Relaxed structures from a DFT study of gaseous Pt(cod); name: (1,5-cyclooctadiene)platinum

They can include metastable forms and fragments. An ion may have rearranged or come apart. Learned potentials proposed many of the starting structures.

The neutral form of Pt(cod) (8 C, 12 H and 1 Pt atoms, singlet), relaxed in ωB97X-D3(BJ):
21
pbc="F F F"
Pt 0.872 2.229 -1.234
C -1.171 1.197 0.805
C -1.778 0.185 -0.178
C -1.454 -1.243 0.172
C -0.338 -1.881 -0.191
C 0.77 -1.272 -1.008
C 1.785 -0.492 -0.157
C 1.48 0.946 0.223
C 0.271 1.637 0.617
H -1.277 0.811 1.837
H -1.769 2.123 0.773
H -2.872 0.314 -0.172
H -1.433 0.434 -1.195
H -2.174 -1.77 0.811
H -0.183 -2.908 0.162
H 0.37 -0.596 -1.782
H 1.309 -2.076 -1.534
H 1.989 -1.055 0.773
H 2.746 -0.457 -0.698
H 2.374 1.397 0.681
H 0.484 2.477 1.296

The cation of Pt(cod) (8 C, 12 H and 1 Pt atoms, charge +1, doublet), relaxed in ωB97X-D3(BJ):
21
pbc="F F F"
Pt 0.007 1.831 0.752
C -1.603 0.144 -1.062
C -1.465 -0.758 0.188
C -0.867 -0.059 1.4
C 0.506 -0.05 1.703
C 1.601 -0.655 0.852
C 1.46 -0.418 -0.67
C 0.871 0.935 -1.04
C -0.5 1.165 -1.246
H -2.554 0.695 -1.014
H -1.665 -0.484 -1.968
H -0.864 -1.649 -0.037
H -2.464 -1.127 0.459
H -1.556 0.189 2.218
H 0.783 0.181 2.741
H 1.656 -1.739 1.056
H 2.556 -0.235 1.201
H 0.851 -1.207 -1.134
H 2.457 -0.499 -1.126
H 1.564 1.681 -1.45
H -0.773 2.06 -1.821

The anion of Pt(cod) (8 C, 12 H and 1 Pt atoms, charge -1, doublet), relaxed in ωB97X-D3(BJ):
21
pbc="F F F"
Pt 0.865 2.17 -1.341
C -1.169 1.221 0.776
C -1.774 0.191 -0.193
C -1.464 -1.231 0.189
C -0.345 -1.885 -0.146
C 0.778 -1.301 -0.961
C 1.787 -0.507 -0.113
C 1.48 0.95 0.202
C 0.275 1.655 0.565
H -1.305 0.86 1.817
H -1.767 2.147 0.697
H -2.869 0.322 -0.211
H -1.399 0.428 -1.203
H -2.189 -1.741 0.84
H -0.2 -2.902 0.245
H 0.398 -0.624 -1.744
H 1.311 -2.122 -1.469
H 1.983 -1.062 0.828
H 2.746 -0.492 -0.661
H 2.376 1.408 0.655
H 0.483 2.514 1.225
